Relaxed crystal structures

Rb2Mn(HPO4)(H2PO4)F2 (P21), relaxed in r2SCAN+U:
{"group": "P2_1", "cell": {"a": 7.401, "b": 7.879, "c": 8.584, "beta": 114.71}, "sites": [["Rb", "2a", 0.1312, 0, 0.4426], ["Rb", "2a", 0.1349, 0.8265, 0.9397], ["Mn", "2a", 0.4996, 0.1606, 0.2476], ["H", "2a", 0.022, 0.658, 0.2526], ["H", "2a", 0.2891, 0.3765, 0.5659], ["H", "2a", 0.2889, 0.4488, 0.0596], ["P", "2a", 0.3168, 0.2954, 0.8637], ["P", "2a", 0.3249, 0.5224, 0.3696], ["O", "2a", 0.1561, 0.1774, 0.7436], ["O", "2a", 0.1629, 0.6426, 0.244], ["O", "2a", 0.2066, 0.428, 0.9349], ["O", "2a", 0.21, 0.3943, 0.4376], ["O", "2a", 0.4159, 0.3886, 0.7641], ["O", "2a", 0.422, 0.4336, 0.2679], ["O", "2a", 0.477, 0.2066, 0.0195], ["O", "2a", 0.4792, 0.6164, 0.5228], ["F", "2a", 0.2323, 0.1081, 0.1631], ["F", "2a", 0.233, 0.7147, 0.6651]]}

Rb3MnO3 (P21/c), relaxed in r2SCAN+U:
{"group": "P2_1/c", "cell": {"a": 6.911, "b": 11.839, "c": 7.042, "beta": 98.7}, "sites": [["Rb", "4e", 0.0083, 0.2251, 0.0717], ["Rb", "4e", 0.3432, 0.512, 0.6436], ["Rb", "4e", 0.469, 0.2094, 0.4967], ["Mn", "4e", 0.156, 0.5035, 0.1552], ["O", "4e", 0.1031, 0.0713, 0.4062], ["O", "4e", 0.2693, 0.1164, 0.802], ["O", "4e", 0.2998, 0.6247, 0.2711]]}

MnO2 (I4/m), relaxed in HSE06:
{"group": "I4/m", "cell": {"a": 9.675, "c": 2.842}, "sites": [["Mn", "8h", 0.1517, 0.3324, 0], ["O", "8h", 0.0424, 0.6625, 0], ["O", "8h", 0.2957, 0.6561, 0]]}

Rb2Mn3O4 (C2/c), relaxed in r2SCAN+U:
{"group": "C2/c", "cell": {"a": 15.507, "b": 6.693, "c": 5.851, "beta": 101.83}, "sites": [["Rb", "8f", 0.1156, 0.1251, 0.4953], ["Mn", "4e", 0, 0.5195, 0.25], ["Mn", "8f", 0.1936, 0.3856, 0.0825], ["O", "8f", 0.0614, 0.3297, 0.0419], ["O", "8f", 0.2412, 0.3746, 0.7815]]}

MnPO4·H2O (C2/c), relaxed in r2SCAN+U:
{"group": "C2/c", "cell": {"a": 6.864, "b": 7.574, "c": 7.396, "beta": 112.02}, "sites": [["Mn", "4c", 0.25, 0.25, 0], ["H", "8f", 0.088, 0.0238, 0.7033], ["P", "4e", 0, 0.4226, 0.25], ["O", "4e", 0, 0.8999, 0.25], ["O", "8f", 0.0368, 0.306, 0.0969], ["O", "8f", 0.1971, 0.461, 0.8452]]}

Mn3(PO4)2 (P21/c), relaxed in r2SCAN+U:
{"group": "P2_1/c", "cell": {"a": 5.254, "b": 6.685, "c": 9.979, "beta": 116.33}, "sites": [["Mn", "2a", 0, 0, 0], ["Mn", "4e", 0.2848, 0.1574, 0.3732], ["P", "4e", 0.3438, 0.6665, 0.3067], ["O", "4e", 0.1319, 0.7089, 0.1434], ["O", "4e", 0.2371, 0.0151, 0.8626], ["O", "4e", 0.3573, 0.1281, 0.1829], ["O", "4e", 0.3679, 0.6562, 0.9108]]}

Mn2P2O7 (C2/m), relaxed in r2SCAN+U:
{"group": "C2/m", "cell": {"a": 6.646, "b": 8.598, "c": 4.55, "beta": 102.63}, "sites": [["Mn", "4g", 0, 0.3086, 0], ["P", "4i", 0.2167, 0, 0.4089], ["O", "2c", 0, 0, 0.5], ["O", "4i", 0.3733, 0, 0.7078], ["O", "8j", 0.226, 0.1472, 0.2257]]}

Rb2MnO4 (Pnma), relaxed in r2SCAN+U:
{"group": "Pnma", "cell": {"a": 7.993, "b": 6.024, "c": 10.67}, "sites": [["Rb", "4c", 0.0163, 0.25, 0.1951], ["Rb", "4c", 0.3338, 0.25, 0.9094], ["Mn", "4c", 0.2661, 0.25, 0.579], ["O", "4c", 0.2066, 0.25, 0.4314], ["O", "4c", 0.4705, 0.25, 0.5848], ["O", "8d", 0.1901, 0.0294, 0.6487]]}
